Relaxed structures from a DFT study of CH4 adsorbed on bare Pd(111)

They can include metastable forms and reference structures, such as a clean host or a free molecule. Learned potentials proposed many of the starting structures, and made any amorphous part.

A slab (CH4Pd64), relaxed in r2SCAN+rVV10 with the first 32 atoms held:
69
Lattice="11.0037 0 0 -5.5019 9.5295 0 0 0 24" pbc="T T F"
Pd 0 1.589 5
Pd 2.751 1.589 5
Pd 5.503 1.589 5
Pd 8.254 1.589 5
Pd -1.375 3.971 5
Pd 1.375 3.971 5
Pd 4.127 3.971 5
Pd 6.878 3.971 5
Pd -2.751 6.354 5
Pd 0 6.354 5
Pd 2.751 6.354 5
Pd 5.503 6.354 5
Pd -4.127 8.736 5
Pd -1.375 8.736 5
Pd 1.375 8.736 5
Pd 4.127 8.736 5
Pd 1.375 0.794 7.246
Pd 4.127 0.794 7.246
Pd 6.878 0.794 7.246
Pd 9.629 0.794 7.246
Pd 0 3.177 7.246
Pd 2.751 3.177 7.246
Pd 5.503 3.177 7.246
Pd 8.254 3.177 7.246
Pd -1.375 5.559 7.246
Pd 1.375 5.559 7.246
Pd 4.127 5.559 7.246
Pd 6.878 5.559 7.246
Pd -2.751 7.942 7.246
Pd 0 7.942 7.246
Pd 2.751 7.942 7.246
Pd 5.503 7.942 7.246
Pd 5.503 0 9.479
Pd -1.373 2.381 9.479
Pd 1.376 2.382 9.48
Pd 4.128 2.381 9.48
Pd 6.879 2.381 9.48
Pd -2.75 4.763 9.48
Pd 0.001 4.767 9.483
Pd 2.753 4.763 9.48
Pd 5.503 4.764 9.481
Pd -4.125 7.147 9.48
Pd -1.372 7.145 9.482
Pd 1.375 7.145 9.481
Pd 4.128 7.147 9.479
Pd -5.5 9.528 9.481
Pd -2.75 9.528 9.48
Pd 2.753 9.528 9.479
Pd 0.012 1.58 11.738
Pd 2.762 1.581 11.738
Pd 5.513 1.582 11.737
Pd 8.265 1.581 11.737
Pd -1.367 3.959 11.736
Pd 1.389 3.959 11.736
Pd 4.139 3.963 11.738
Pd 6.888 3.963 11.738
Pd -2.744 6.345 11.734
Pd 0.011 6.344 11.749
Pd 2.767 6.345 11.734
Pd 5.513 6.346 11.738
Pd -4.115 8.728 11.739
Pd -1.367 8.732 11.733
Pd 1.39 8.733 11.734
Pd 4.139 8.728 11.739
H 0.013 6.028 14.081
H 0.972 7.464 14.548
H -0.809 7.545 14.555
C 0.055 6.908 14.74
H 0.043 6.556 15.771

A slab (CH4Pd64), relaxed in r2SCAN+rVV10 with the first 32 atoms held:
69
Lattice="11.0037 0 0 -5.5019 9.5295 0 0 0 24" pbc="T T F"
Pd 0 1.589 5
Pd 2.751 1.589 5
Pd 5.503 1.589 5
Pd 8.254 1.589 5
Pd -1.375 3.971 5
Pd 1.375 3.971 5
Pd 4.127 3.971 5
Pd 6.878 3.971 5
Pd -2.751 6.354 5
Pd 0 6.354 5
Pd 2.751 6.354 5
Pd 5.503 6.354 5
Pd -4.127 8.736 5
Pd -1.375 8.736 5
Pd 1.375 8.736 5
Pd 4.127 8.736 5
Pd 1.375 0.794 7.246
Pd 4.127 0.794 7.246
Pd 6.878 0.794 7.246
Pd 9.629 0.794 7.246
Pd 0 3.177 7.246
Pd 2.751 3.177 7.246
Pd 5.503 3.177 7.246
Pd 8.254 3.177 7.246
Pd -1.375 5.559 7.246
Pd 1.375 5.559 7.246
Pd 4.127 5.559 7.246
Pd 6.878 5.559 7.246
Pd -2.751 7.942 7.246
Pd 0 7.942 7.246
Pd 2.751 7.942 7.246
Pd 5.503 7.942 7.246
Pd 0.002 -0.001 9.481
Pd 2.752 -0.001 9.479
Pd 5.504 0 9.48
Pd -1.373 2.382 9.479
Pd 1.376 2.382 9.479
Pd 4.128 2.382 9.48
Pd 6.88 2.382 9.48
Pd -2.75 4.764 9.48
Pd 0.002 4.767 9.483
Pd 2.753 4.764 9.48
Pd 5.503 4.765 9.48
Pd -4.125 7.147 9.48
Pd -1.371 7.145 9.482
Pd 1.374 7.145 9.483
Pd 4.128 7.147 9.479
Pd 2.753 9.528 9.479
Pd 0.012 1.581 11.738
Pd 2.762 1.582 11.738
Pd 5.513 1.583 11.737
Pd 8.265 1.582 11.737
Pd -1.367 3.959 11.734
Pd 1.39 3.96 11.735
Pd 4.139 3.964 11.738
Pd 6.888 3.964 11.737
Pd -2.745 6.347 11.734
Pd 2.768 6.347 11.735
Pd 5.513 6.347 11.738
Pd -4.115 8.73 11.739
Pd -1.366 8.734 11.734
Pd 1.39 8.735 11.735
Pd 4.139 8.729 11.738
Pd 0.013 6.347 11.753
H 0.503 6.087 14.05
H -1.019 7.003 14.321
C -0.331 6.268 14.743
H -0.858 5.331 14.916
H 0.081 6.652 15.675

A slab (CH4Pd64), relaxed in rev-vdW-DF2 with the first 32 atoms held:
69
Lattice="11.0752 0 0 -5.5376 9.5914 0 0 0 24.156" pbc="T T F"
Pd 0 1.599 5.033
Pd 2.769 1.599 5.033
Pd 5.539 1.599 5.033
Pd 8.308 1.599 5.033
Pd -1.384 3.997 5.033
Pd 1.384 3.997 5.033
Pd 4.154 3.997 5.033
Pd 6.923 3.997 5.033
Pd -2.769 6.395 5.033
Pd 0 6.395 5.033
Pd 2.769 6.395 5.033
Pd 5.539 6.395 5.033
Pd -4.154 8.793 5.033
Pd -1.384 8.793 5.033
Pd 1.384 8.793 5.033
Pd 4.154 8.793 5.033
Pd 1.384 0.799 7.293
Pd 4.154 0.799 7.293
Pd 6.923 0.799 7.293
Pd 9.692 0.799 7.293
Pd 0 3.198 7.293
Pd 2.769 3.198 7.293
Pd 5.539 3.198 7.293
Pd 8.308 3.198 7.293
Pd -1.384 5.595 7.293
Pd 1.384 5.595 7.293
Pd 4.154 5.595 7.293
Pd 6.923 5.595 7.293
Pd -2.769 7.994 7.293
Pd 0 7.994 7.293
Pd 2.769 7.994 7.293
Pd 5.539 7.994 7.293
Pd 2.765 0.002 9.539
Pd 5.535 0.003 9.539
Pd 8.304 0.002 9.539
Pd 11.072 0.002 9.541
Pd -1.387 2.4 9.54
Pd 1.381 2.4 9.54
Pd 4.15 2.4 9.54
Pd 6.92 2.4 9.54
Pd -0.003 4.8 9.542
Pd 2.766 4.797 9.54
Pd 5.535 4.798 9.54
Pd 8.303 4.797 9.54
Pd -1.386 7.195 9.54
Pd 1.38 7.195 9.54
Pd 4.15 7.196 9.539
Pd 6.919 7.196 9.54
Pd 0.003 1.597 11.809
Pd 2.771 1.597 11.809
Pd 5.54 1.598 11.809
Pd 8.309 1.597 11.808
Pd -1.384 3.992 11.808
Pd 1.388 3.992 11.808
Pd 4.156 3.995 11.809
Pd 6.924 3.995 11.809
Pd -2.769 6.393 11.806
Pd 0.002 6.391 11.818
Pd 2.774 6.393 11.805
Pd 5.54 6.393 11.809
Pd -4.151 8.791 11.81
Pd -1.384 8.793 11.804
Pd 1.388 8.794 11.805
Pd 4.156 8.791 11.809
H 0.039 6.193 14.202
H -0.92 7.532 14.927
H 0.875 7.599 14.948
C 0 6.941 15.018
H 0.009 6.405 15.976

A slab (CH4Pd64), relaxed in vdW-DF2 with the first 32 atoms held:
69
Lattice="11.5682 0 0 -5.7841 10.0183 0 0 0 25.2312" pbc="T T F"
Pd 0 1.671 5.256
Pd 2.892 1.671 5.256
Pd 5.785 1.671 5.256
Pd 8.677 1.671 5.256
Pd -1.446 4.175 5.256
Pd 1.445 4.175 5.256
Pd 4.339 4.175 5.256
Pd 7.231 4.175 5.256
Pd -2.892 6.68 5.256
Pd 0 6.68 5.256
Pd 2.892 6.68 5.256
Pd 5.785 6.68 5.256
Pd -4.339 9.184 5.256
Pd -1.446 9.184 5.256
Pd 1.445 9.184 5.256
Pd 4.339 9.184 5.256
Pd 1.445 0.835 7.618
Pd 4.339 0.835 7.618
Pd 7.231 0.835 7.618
Pd 10.123 0.835 7.618
Pd 0 3.34 7.618
Pd 2.892 3.34 7.618
Pd 5.785 3.34 7.618
Pd 8.677 3.34 7.618
Pd -1.446 5.844 7.618
Pd 1.445 5.844 7.618
Pd 4.339 5.844 7.618
Pd 7.231 5.844 7.618
Pd -2.892 8.349 7.618
Pd 0 8.349 7.618
Pd 2.892 8.349 7.618
Pd 5.785 8.349 7.618
Pd -0.001 0.001 9.963
Pd 2.891 0.002 9.962
Pd 5.783 0.001 9.961
Pd 8.676 0.001 9.963
Pd -1.447 2.506 9.963
Pd 1.445 2.506 9.963
Pd 4.337 2.506 9.962
Pd 7.23 2.506 9.962
Pd -2.893 5.01 9.963
Pd -0.001 5.01 9.963
Pd 2.891 5.01 9.962
Pd 5.783 5.01 9.963
Pd -4.339 7.515 9.963
Pd -1.447 7.515 9.961
Pd 1.445 7.515 9.96
Pd 4.337 7.515 9.962
Pd 0.007 1.666 12.332
Pd 2.899 1.667 12.331
Pd 5.791 1.667 12.329
Pd 8.684 1.667 12.331
Pd -1.439 4.17 12.332
Pd 1.454 4.17 12.332
Pd 4.345 4.171 12.331
Pd 7.237 4.171 12.331
Pd -2.885 6.675 12.33
Pd 0.007 6.672 12.326
Pd 2.9 6.675 12.329
Pd 5.791 6.676 12.331
Pd -4.331 9.18 12.332
Pd -1.442 9.182 12.326
Pd 1.456 9.182 12.326
Pd 4.347 9.18 12.332
H 1.011 8.868 15.318
H 0.126 7.325 15.394
H -0.767 8.865 15.417
C 0.143 8.359 15.741
H 0.205 8.379 16.829
